Relaxed structures from a DFT study of gaseous Ni(O2CH)2; name: bis(formato)nickel

They can include metastable forms and fragments. An ion may have rearranged or come apart. Learned potentials proposed many of the starting structures.

The neutral form of Ni(O2CH)2 (2 C, 2 H, 1 Ni and 4 O atoms, triplet), relaxed in ωB97X-D3(BJ):
9
pbc="F F F"
Ni 0.158 -0.345 0.354
O -1.392 -1.597 0.169
C -1.223 -1.558 -1.087
O -0.277 -0.88 -1.566
H -1.9 -2.114 -1.747
O -0.068 1.637 0.783
C 1.175 1.662 0.98
O 1.849 0.594 0.866
H 1.677 2.6 1.248

The cation of Ni(O2CH)2 (2 C, 2 H, 1 Ni and 4 O atoms, charge +1, doublet), relaxed in ωB97X-D3(BJ):
9
pbc="F F F"
Ni 0.001 -0.001 0.001
O -1.617 -0.94 -0.048
C -1.165 -1.622 -1.025
O 0.019 -1.287 -1.357
H -1.731 -2.411 -1.523
O -0.019 1.287 1.358
C 1.164 1.623 1.024
O 1.617 0.939 0.049
H 1.73 2.412 1.522

The anion of Ni(O2CH)2 (2 C, 2 H, 1 Ni and 4 O atoms, charge -1, doublet), relaxed in ωB97X-D3(BJ):
9
pbc="F F F"
Ni -0.002 0 0.001
O -1.842 -1.126 -0.201
C -1.274 -1.759 -1.121
O -0.096 -1.543 -1.496
H -1.846 -2.56 -1.636
O 0.096 1.542 1.494
C 1.274 1.759 1.121
O 1.845 1.128 0.201
H 1.844 2.56 1.638
